Relaxed structures from a DFT study of a Si dangling bond (backed by two C and one N) near the interface of nitrided SiO2 on 4H-SiC(11-20)

They can include metastable forms and reference structures, such as a clean host or a free molecule. Learned potentials proposed many of the starting structures, and made any amorphous part.

A reaction's end (C68H4N12O60Si107), relaxed in r2SCAN:
251
Lattice="10.6618 0 0 0 10.0772 0 0.2082 1.0451 27.3764" pbc="T T T"
Si 2.631 0.169 0.594
C 2.721 2.129 0.559
Si 0.945 2.879 0.633
Si 8.014 0.4 0.722
Si 9.947 5.385 0.684
Si 6.193 7.816 0.708
C 6.3 9.689 0.698
Si 6.265 2.852 0.779
Si 4.585 5.285 0.775
Si 0.932 7.84 0.768
N 1.002 9.603 0.847
N 7.851 2.15 0.905
N 0.872 4.642 0.851
N 6.209 4.605 0.895
N 4.62 7.037 0.904
N 10.007 7.135 0.897
C 0.038 2.126 2.13
C 8.931 4.666 2.124
C 7.201 7.17 2.149
C 3.615 9.657 2.124
Si 0.072 0.237 2.167
Si 5.372 0.262 2.196
C 5.344 2.145 2.24
Si 3.579 2.743 2.199
Si 8.909 2.776 2.172
C 3.579 4.64 2.217
Si 1.816 5.271 2.201
Si 7.161 5.283 2.195
C 1.871 7.152 2.217
Si 3.642 7.751 2.205
Si 8.976 7.798 2.177
C 8.959 9.699 2.152
Si 2.716 0.216 3.707
Si 8.065 0.246 3.729
C 2.69 2.116 3.723
C 8.06 2.149 3.745
Si 0.915 2.75 3.72
C 0.931 4.643 3.746
Si 9.818 5.281 3.725
C 9.826 7.182 3.746
Si 6.294 7.796 3.729
C 0.935 9.684 3.736
C 6.282 9.689 3.724
Si 6.267 2.765 3.758
C 6.281 4.659 3.756
Si 4.491 5.272 3.759
C 4.513 7.173 3.763
Si 0.954 7.791 3.751
Si 0.056 0.236 5.279
Si 5.39 0.236 5.267
C 0.046 2.131 5.273
C 5.377 2.131 5.282
Si 3.595 2.748 5.271
Si 8.934 2.759 5.284
C 3.601 4.638 5.288
C 8.936 4.648 5.273
Si 1.823 5.27 5.284
Si 7.161 5.28 5.288
C 1.838 7.167 5.285
C 7.172 7.174 5.272
Si 3.616 7.794 5.287
Si 8.946 7.797 5.282
C 3.61 9.683 5.26
C 8.941 9.685 5.271
C 2.711 2.129 6.815
C 8.043 2.133 6.82
Si 0.935 2.753 6.815
Si 6.265 2.757 6.816
C 0.939 4.642 6.824
C 6.272 4.646 6.824
Si 4.493 5.273 6.824
Si 9.827 5.276 6.817
C 4.5 7.17 6.826
C 9.833 7.17 6.817
Si 0.947 7.793 6.818
Si 6.277 7.795 6.81
C 0.943 9.682 6.823
C 6.273 9.683 6.807
Si 2.718 10.313 6.81
Si 8.05 10.316 6.811
C 5.374 2.132 8.344
C 7.168 7.169 8.343
C 8.94 9.68 8.348
Si 5.383 10.315 8.342
C 10.707 2.129 8.357
Si 3.598 2.754 8.358
Si 8.931 2.753 8.358
C 3.604 4.644 8.361
C 8.938 4.642 8.361
Si 1.828 5.273 8.36
Si 7.163 5.276 8.359
C 1.837 7.169 8.351
Si 3.612 7.794 8.362
Si 8.944 7.791 8.35
C 3.605 9.684 8.354
Si 10.715 10.312 8.366
C 2.698 2.13 9.902
C 8.039 2.13 9.896
Si 0.924 2.749 9.903
Si 6.26 2.756 9.877
C 0.939 4.638 9.901
C 6.274 4.645 9.897
Si 4.5 5.276 9.895
Si 9.825 5.269 9.905
C 4.509 7.173 9.9
C 9.84 7.16 9.88
Si 0.954 7.79 9.886
Si 6.286 7.793 9.881
C 0.94 9.68 9.918
C 6.274 9.681 9.872
Si 2.716 10.311 9.902
Si 8.052 10.311 9.885
C 5.349 2.136 11.388
Si 8.919 2.748 11.443
Si 3.576 2.762 11.439
C 3.624 4.654 11.434
Si 1.837 5.269 11.431
Si 7.156 5.276 11.44
C 1.849 7.175 11.41
C 7.179 7.17 11.41
Si 3.63 7.793 11.445
Si 8.968 7.784 11.414
C 3.602 9.689 11.45
C 8.938 9.671 11.418
Si 5.386 10.309 11.401
C 10.696 2.125 11.452
C 8.93 4.636 11.464
Si 10.71 10.304 11.472
C 7.918 2.053 12.893
Si 6.197 2.761 12.93
C 9.892 7.173 12.949
C 6.277 9.662 12.94
C 2.667 2.149 13.025
Si 0.893 2.737 13.01
C 0.944 4.632 12.984
C 6.284 4.647 13.022
Si 4.492 5.284 13.001
Si 9.854 5.275 12.99
C 4.554 7.162 13.014
Si 0.993 7.796 12.965
Si 6.319 7.774 12.973
Si 2.702 10.341 12.999
Si 8.048 10.259 12.968
C 0.943 9.687 13.077
H 8.278 2.422 13.862
N 5.218 2.134 14.236
N 2.018 7.117 14.227
N 3.499 4.625 14.314
N 7.339 7.125 14.273
N 9.003 9.607 14.321
N 10.647 2.042 14.38
Si 1.897 5.385 14.412
Si 8.94 7.845 14.417
Si 5.35 10.448 14.361
Si 3.641 2.871 14.461
Si 7.285 5.355 14.488
Si 3.593 7.825 14.474
C 3.65 9.688 14.475
C 9.071 4.716 14.617
Si 10.597 10.345 14.569
Si 9.395 2.877 15.333
H 3.143 10.041 15.383
O 6.355 10.123 15.574
O 6.468 4.915 15.811
O 0.945 5.214 15.752
O 9.691 7.236 15.752
Si 10.02 5.639 15.942
O 4.171 7.321 15.907
O 3.15 2.521 15.993
O 0.432 9.902 16.084
O 4.16 4.686 17.123
Si 5.743 5.052 17.229
Si 6.397 10.024 17.157
Si 3.341 3.325 17.409
O 9.566 5.203 17.435
Si 4.641 7.6 17.427
O 5.135 9.126 17.609
O 7.769 9.335 17.594
Si 0.534 9.971 17.718
O 6.407 1.417 17.774
O 5.848 6.572 17.755
O 0.412 1.442 18.134
O 1.901 3.586 18.066
O 6.406 4.009 18.263
O 1.958 9.423 18.261
O 4.22 2.509 18.509
O 3.44 7.338 18.477
O 10.08 9.15 18.575
Si 5.83 2.57 18.716
Si 0.945 2.677 19.005
Si 9.897 5.067 19.009
Si 8.526 9.291 19.013
Si 2.759 8.518 19.346
O 10.315 3.557 19.405
O 0.474 6.057 19.36
O 7.899 8.036 19.812
O 8.645 5.513 19.943
O 8.267 10.602 19.942
O 3.957 9.337 20.053
O 6.302 2.335 20.227
O 1.806 2.189 20.28
O 1.81 7.936 20.526
Si 0.684 6.816 20.778
Si 8.452 6.891 20.795
Si 7.211 1.216 20.965
O 9.92 7.435 21.253
Si 4.564 9.797 21.474
O 6.151 10.161 21.466
Si 2.346 1.848 21.748
O 3.744 1.058 21.836
O 1.057 5.74 21.937
O 8.065 1.975 22.117
O 7.482 6.652 22.055
O 1.177 0.975 22.466
O 4.301 8.6 22.529
O 2.635 3.179 22.629
O 9.703 4.119 22.647
O 7.019 4.235 22.933
Si 8.339 3.289 23.035
Si 0.19 5.164 23.183
Si 6.843 5.808 23.296
O 5.303 6.315 23.543
Si 4.938 7.892 23.831
O 10.169 6.367 23.986
O 6.39 8.542 24.052
Si 1.02 10.844 24.062
Si 2.313 3.393 24.2
O 1.208 4.552 24.271
O 10.13 10.722 24.427
O 1.904 9.586 24.518
O 8.59 2.796 24.567
O 7.677 5.992 24.683
O 1.644 2.058 24.818
O 7.557 10.533 25.012
O 3.608 3.737 25.086
Si 9.087 6.665 25.125
O 4.004 8.223 25.126
O 8.883 8.266 25.053
Si 8.894 1.339 25.188
Si 7.427 8.943 25.195
Si 2.847 9.172 25.764
Si 4.044 3.99 26.617
O 9.527 6.123 26.586
O 6.898 8.402 26.617
O 3.39 10.49 26.608
O 9.171 1.318 26.775
O 5.596 3.472 26.827
H 0.407 3.614 26.777
O 4.111 5.619 26.841
O 1.886 8.366 26.79
H 5.969 11.08 27.183

A reaction's end (C68H4N12O60Si107), relaxed in r2SCAN:
251
Lattice="10.6618 0 0 0 10.0772 0 0.2082 1.0451 27.3764" pbc="T T T"
Si 2.632 0.17 0.595
C 2.722 2.13 0.558
Si 0.946 2.88 0.633
Si 8.015 0.401 0.723
Si 9.948 5.386 0.685
Si 6.195 7.816 0.709
C 6.302 9.69 0.698
Si 6.266 2.853 0.78
Si 4.586 5.285 0.774
Si 0.933 7.841 0.769
N 1.003 9.604 0.848
N 7.852 2.152 0.907
N 0.874 4.643 0.852
N 6.21 4.606 0.896
N 4.621 7.037 0.904
N 10.008 7.136 0.898
C 0.04 2.127 2.131
C 8.932 4.667 2.126
C 3.617 9.659 2.124
Si 0.073 0.238 2.167
Si 5.374 0.263 2.196
C 5.346 2.146 2.243
Si 3.581 2.744 2.199
Si 8.91 2.777 2.175
C 3.581 4.641 2.217
Si 1.818 5.272 2.202
Si 7.162 5.284 2.196
C 1.872 7.153 2.218
C 7.203 7.171 2.15
Si 3.643 7.752 2.205
Si 8.977 7.799 2.179
C 8.96 9.7 2.153
Si 2.718 0.218 3.707
Si 8.068 0.248 3.73
C 2.693 2.117 3.724
C 8.062 2.15 3.749
Si 0.917 2.751 3.72
C 0.933 4.644 3.748
Si 9.82 5.282 3.727
C 9.828 7.183 3.747
Si 6.296 7.798 3.73
C 0.937 9.686 3.736
C 6.285 9.69 3.724
Si 6.27 2.767 3.761
C 6.283 4.66 3.758
Si 4.492 5.273 3.76
C 4.515 7.174 3.763
Si 0.956 7.793 3.752
Si 0.059 0.238 5.278
Si 5.393 0.238 5.268
C 0.049 2.132 5.274
C 5.38 2.134 5.287
Si 3.599 2.75 5.273
Si 8.937 2.76 5.288
C 3.602 4.64 5.289
C 8.937 4.65 5.275
Si 1.825 5.271 5.285
Si 7.162 5.282 5.29
C 1.84 7.169 5.285
C 7.174 7.176 5.273
Si 3.619 7.795 5.287
Si 8.948 7.799 5.283
C 3.613 9.685 5.26
C 8.944 9.688 5.272
C 2.716 2.131 6.819
C 8.047 2.136 6.827
Si 0.939 2.754 6.816
Si 6.27 2.76 6.823
C 0.94 4.643 6.825
C 6.273 4.649 6.828
Si 4.495 5.275 6.826
Si 9.828 5.278 6.819
C 4.503 7.171 6.825
C 9.835 7.172 6.818
Si 0.95 7.794 6.817
Si 6.279 7.798 6.81
C 0.947 9.683 6.821
C 6.277 9.687 6.807
Si 2.722 10.315 6.809
Si 8.054 10.319 6.811
C 1.839 7.168 8.349
C 7.17 7.174 8.344
C 8.945 9.684 8.347
Si 5.388 10.32 8.342
C 5.381 2.137 8.356
C 10.714 2.129 8.357
Si 3.604 2.757 8.364
Si 8.936 2.756 8.369
C 3.605 4.646 8.363
C 8.937 4.644 8.363
Si 1.828 5.273 8.362
Si 7.163 5.281 8.362
Si 3.614 7.797 8.36
Si 8.946 7.794 8.351
C 3.611 9.687 8.352
Si 10.721 10.313 8.363
C 2.713 2.132 9.912
C 8.047 2.137 9.912
Si 0.932 2.747 9.904
Si 6.269 2.765 9.893
C 0.936 4.634 9.902
C 6.273 4.653 9.902
Si 4.496 5.279 9.899
Si 9.821 5.265 9.908
C 4.51 7.176 9.898
C 9.84 7.16 9.883
Si 0.956 7.786 9.883
Si 6.287 7.801 9.879
C 0.95 9.677 9.911
C 6.28 9.69 9.871
Si 2.725 10.314 9.899
Si 8.058 10.32 9.881
C 10.706 2.12 11.441
C 5.385 2.159 11.428
C 3.615 4.654 11.439
Si 1.826 5.253 11.438
Si 7.149 5.287 11.444
C 1.85 7.158 11.402
C 7.178 7.185 11.412
Si 3.629 7.795 11.439
Si 8.967 7.791 11.414
C 3.617 9.694 11.441
C 8.95 9.678 11.41
Si 5.398 10.335 11.397
Si 8.924 2.738 11.483
Si 3.593 2.763 11.458
C 8.921 4.636 11.466
Si 10.726 10.301 11.462
C 6.287 9.701 12.929
Si 8.064 10.285 12.941
C 2.663 2.142 13.039
C 8.023 2.092 13.028
Si 0.871 2.7 13.024
Si 6.268 2.775 12.995
C 0.915 4.613 13.004
C 6.273 4.677 13.032
Si 4.479 5.289 12.999
Si 9.836 5.29 12.979
C 4.552 7.174 13.005
C 9.883 7.182 12.957
Si 1.003 7.773 12.951
Si 6.306 7.823 12.955
C 0.981 9.645 13.044
Si 2.721 10.334 12.99
N 2.02 7.109 14.221
N 10.601 1.909 14.311
N 5.226 2.145 14.26
N 3.486 4.628 14.316
N 7.294 7.224 14.284
N 9.03 9.616 14.303
Si 1.878 5.38 14.422
Si 8.926 7.868 14.428
Si 5.356 10.46 14.363
Si 3.641 2.873 14.469
Si 7.196 5.482 14.483
Si 3.592 7.824 14.469
C 3.66 9.688 14.472
Si 10.677 10.263 14.539
C 8.974 4.945 14.616
Si 8.884 2.173 14.77
H 8.871 3.918 15.073
H 3.151 10.049 15.376
O 6.362 10.107 15.567
O 6.419 4.977 15.803
O 0.913 5.246 15.756
O 9.688 7.305 15.778
O 4.176 7.312 15.897
O 3.146 2.524 16
Si 10.006 5.703 15.966
O 0.486 9.842 16.07
O 4.134 4.694 17.137
Si 5.716 5.066 17.236
Si 6.387 10.02 17.153
Si 3.326 3.325 17.417
O 9.53 5.218 17.431
Si 4.619 7.604 17.422
O 5.113 9.131 17.596
O 7.754 9.327 17.597
Si 0.537 9.964 17.704
O 6.39 1.412 17.768
O 5.819 6.579 17.784
O 0.381 1.443 18.085
O 1.885 3.581 18.07
O 6.4 4.006 18.236
O 1.956 9.458 18.295
O 3.399 7.343 18.448
O 4.211 2.516 18.519
O 10.075 9.146 18.557
Si 5.823 2.572 18.707
Si 0.912 2.664 18.982
Si 9.872 5.062 19.002
Si 8.524 9.29 19.009
Si 2.75 8.515 19.349
O 10.28 3.546 19.378
O 0.457 6.043 19.357
O 7.9 8.037 19.814
O 8.628 5.508 19.946
O 8.268 10.602 19.936
O 3.974 9.295 20.054
O 6.311 2.344 20.215
O 1.755 2.17 20.268
O 1.802 7.923 20.524
Si 0.676 6.803 20.774
Si 8.445 6.888 20.797
Si 7.211 1.221 20.956
O 9.916 7.425 21.255
Si 4.563 9.794 21.468
O 6.147 10.17 21.46
Si 2.325 1.838 21.73
O 3.728 1.055 21.791
O 1.055 5.731 21.933
O 8.063 1.976 22.113
O 7.477 6.655 22.058
O 1.171 0.959 22.465
O 4.301 8.615 22.544
O 2.625 3.166 22.617
O 9.701 4.115 22.644
O 7.017 4.235 22.934
Si 8.336 3.287 23.034
Si 0.19 5.157 23.181
Si 6.841 5.809 23.3
O 5.301 6.318 23.546
Si 4.94 7.895 23.838
O 10.171 6.359 23.987
O 6.394 8.541 24.055
Si 1.021 10.835 24.062
Si 2.316 3.385 24.191
O 1.21 4.544 24.265
O 10.132 10.719 24.431
O 1.906 9.579 24.52
O 8.589 2.794 24.564
O 7.677 5.99 24.685
O 1.649 2.05 24.813
O 7.56 10.53 25.015
O 3.609 3.733 25.081
Si 9.089 6.662 25.126
O 4.009 8.223 25.135
O 8.887 8.263 25.052
Si 8.896 1.338 25.19
Si 7.432 8.941 25.198
Si 2.849 9.171 25.767
Si 4.045 3.989 26.613
O 9.528 6.121 26.588
O 6.904 8.4 26.62
O 3.391 10.491 26.609
O 9.173 1.322 26.777
O 5.597 3.472 26.827
H 0.408 3.615 26.776
O 4.113 5.618 26.84
O 1.888 8.366 26.793
H 5.971 11.081 27.184

A reaction's end (C68H4N12O60Si107), relaxed in HSE06:
251
Lattice="10.6618 0 0 0 10.0772 0 0.2082 1.0451 27.3764" pbc="T T T"
Si 2.63 0.165 0.613
C 2.72 2.126 0.58
Si 8.011 0.4 0.738
Si 0.947 2.877 0.655
Si 9.949 5.383 0.698
Si 6.196 7.812 0.727
C 6.3 9.686 0.716
Si 6.261 2.848 0.801
Si 4.589 5.279 0.798
Si 0.937 7.838 0.785
N 7.845 2.147 0.927
N 0.871 4.638 0.869
N 6.209 4.598 0.916
N 4.627 7.029 0.926
N 10.014 7.13 0.917
N 1.004 9.599 0.868
C 0.036 2.122 2.144
C 8.932 4.662 2.136
C 3.617 9.652 2.137
Si 0.073 0.232 2.182
Si 5.373 0.257 2.211
Si 3.578 2.737 2.214
Si 8.907 2.771 2.188
C 3.579 4.634 2.233
Si 1.816 5.266 2.216
Si 7.162 5.278 2.211
C 1.876 7.147 2.23
C 7.207 7.165 2.162
Si 3.647 7.745 2.22
Si 8.981 7.793 2.192
C 8.961 9.695 2.163
C 5.341 2.139 2.258
Si 2.716 0.211 3.716
Si 8.066 0.241 3.737
C 2.688 2.11 3.734
Si 0.914 2.745 3.73
Si 9.82 5.276 3.733
Si 6.298 7.791 3.738
C 0.936 9.679 3.747
C 6.284 9.683 3.734
C 8.059 2.144 3.756
Si 6.268 2.76 3.769
C 0.931 4.637 3.757
C 6.282 4.654 3.768
Si 4.493 5.267 3.77
C 4.518 7.168 3.774
C 9.831 7.177 3.756
Si 0.957 7.786 3.76
Si 0.057 0.232 5.285
Si 5.39 0.231 5.273
C 0.045 2.125 5.279
C 5.375 2.126 5.289
Si 3.595 2.743 5.277
Si 8.935 2.754 5.29
C 3.601 4.633 5.295
C 8.937 4.644 5.278
Si 1.825 5.265 5.29
Si 7.163 5.276 5.295
C 1.842 7.162 5.29
C 7.176 7.169 5.278
Si 3.619 7.789 5.294
Si 8.949 7.792 5.287
C 3.611 9.678 5.266
C 8.943 9.681 5.276
C 2.71 2.124 6.817
C 8.042 2.128 6.822
Si 0.936 2.748 6.817
Si 6.265 2.752 6.818
C 0.94 4.637 6.826
C 6.272 4.641 6.827
Si 4.496 5.268 6.826
Si 9.83 5.272 6.819
C 4.504 7.164 6.828
C 9.837 7.165 6.818
Si 0.95 7.788 6.82
Si 6.279 7.79 6.811
C 0.944 9.677 6.825
C 6.274 9.678 6.809
Si 2.718 10.308 6.812
Si 8.051 10.311 6.812
C 5.373 2.127 8.342
C 1.841 7.164 8.348
C 7.172 7.165 8.341
Si 8.947 7.786 8.348
C 8.942 9.676 8.346
Si 5.383 10.311 8.34
C 10.706 2.124 8.355
Si 3.598 2.75 8.357
Si 8.931 2.749 8.355
C 3.606 4.639 8.359
C 8.939 4.637 8.358
Si 1.83 5.269 8.358
Si 7.165 5.272 8.357
Si 3.615 7.79 8.36
C 3.606 9.68 8.352
Si 10.715 10.308 8.365
C 2.697 2.125 9.897
C 8.038 2.125 9.887
Si 0.924 2.744 9.897
Si 6.26 2.752 9.87
C 0.94 4.633 9.894
C 6.276 4.64 9.892
Si 4.502 5.272 9.889
Si 9.827 5.264 9.9
C 4.513 7.168 9.895
C 9.844 7.156 9.874
Si 0.956 7.786 9.88
Si 6.288 7.789 9.874
C 0.942 9.676 9.914
C 6.276 9.677 9.867
Si 2.717 10.306 9.897
Si 8.052 10.307 9.879
C 5.348 2.132 11.377
C 10.694 2.12 11.44
Si 8.916 2.742 11.43
Si 3.576 2.757 11.431
C 3.625 4.65 11.424
Si 1.839 5.265 11.421
Si 7.158 5.272 11.431
C 1.854 7.17 11.398
C 7.183 7.166 11.399
Si 3.634 7.788 11.437
Si 8.97 7.781 11.403
C 3.604 9.684 11.44
C 8.939 9.668 11.409
Si 5.388 10.306 11.394
C 8.931 4.631 11.454
Si 10.711 10.3 11.464
C 7.92 2.052 12.881
Si 6.197 2.756 12.914
C 9.898 7.168 12.932
Si 0.998 7.792 12.948
C 6.282 9.659 12.93
C 2.664 2.145 13.012
Si 0.89 2.731 12.995
C 0.944 4.627 12.968
C 6.285 4.643 13.011
Si 4.494 5.279 12.986
Si 9.856 5.271 12.975
C 4.56 7.158 13.002
Si 6.325 7.77 12.958
Si 2.703 10.338 12.984
Si 8.053 10.258 12.958
C 0.945 9.685 13.067
H 8.294 2.455 13.823
N 5.213 2.13 14.215
N 2.024 7.112 14.204
N 7.348 7.12 14.25
N 3.497 4.622 14.293
N 9.008 9.602 14.305
Si 5.349 10.448 14.345
N 10.643 2.039 14.36
Si 3.64 2.869 14.444
Si 1.899 5.383 14.388
Si 8.945 7.84 14.393
Si 7.291 5.354 14.471
Si 3.594 7.823 14.457
C 3.651 9.686 14.457
C 9.076 4.712 14.602
Si 10.598 10.345 14.558
Si 9.417 2.881 15.333
H 3.145 10.039 15.364
O 6.344 10.13 15.567
O 0.947 5.216 15.726
O 9.694 7.235 15.728
O 6.477 4.93 15.799
Si 10.026 5.643 15.921
O 4.16 7.329 15.896
O 3.155 2.528 15.977
O 0.428 9.919 16.08
O 4.163 4.687 17.099
Si 6.381 10.029 17.15
Si 5.742 5.059 17.21
Si 3.344 3.33 17.392
O 9.584 5.216 17.417
Si 4.628 7.604 17.414
O 5.119 9.13 17.594
O 7.745 9.34 17.603
O 5.834 6.577 17.739
Si 0.53 9.981 17.714
O 6.396 1.422 17.763
O 0.434 1.448 18.137
O 1.911 3.588 18.059
O 6.405 4.016 18.24
O 1.939 9.41 18.266
O 4.222 2.521 18.492
O 3.432 7.34 18.465
O 10.061 9.178 18.561
Si 5.829 2.582 18.699
Si 0.952 2.69 19.003
Si 9.9 5.077 18.992
Si 8.514 9.308 19.013
Si 2.75 8.509 19.344
O 10.314 3.566 19.38
O 0.477 6.054 19.363
O 7.905 8.05 19.818
O 8.646 5.529 19.917
O 8.254 10.615 19.943
O 3.949 9.322 20.054
O 6.301 2.353 20.209
O 1.793 2.224 20.296
O 1.811 7.922 20.527
Si 0.683 6.807 20.782
Si 8.454 6.894 20.785
Si 7.199 1.236 20.957
O 9.92 7.427 21.252
Si 4.556 9.804 21.466
O 6.135 10.185 21.454
O 3.728 1.058 21.815
Si 2.342 1.862 21.755
O 1.046 5.737 21.944
O 7.483 6.647 22.042
O 8.048 1.997 22.11
O 1.175 0.993 22.479
O 4.309 8.617 22.535
O 2.658 3.179 22.646
O 9.689 4.131 22.669
O 7.009 4.247 22.944
Si 8.324 3.297 23.042
Si 0.185 5.167 23.194
Si 6.845 5.823 23.294
O 5.307 6.335 23.542
Si 4.936 7.907 23.837
O 10.182 6.372 24.008
O 6.387 8.549 24.071
Si 1.016 10.858 24.073
Si 2.321 3.398 24.211
O 1.208 4.548 24.268
O 10.128 10.742 24.439
O 1.89 9.598 24.535
O 8.567 2.792 24.567
O 7.686 6.006 24.675
O 1.648 2.066 24.825
O 7.556 10.53 25.029
O 3.602 3.745 25.11
Si 9.091 6.671 25.137
O 3.993 8.239 25.123
O 8.881 8.269 25.069
Si 8.885 1.345 25.199
Si 7.425 8.943 25.212
Si 2.837 9.18 25.773
Si 4.043 3.99 26.64
O 9.527 6.131 26.599
O 6.899 8.407 26.634
O 3.382 10.492 26.624
O 9.159 1.333 26.784
O 5.592 3.47 26.85
H 0.416 3.615 26.795
O 1.885 8.373 26.802
O 4.114 5.615 26.867
H 5.969 11.075 27.202
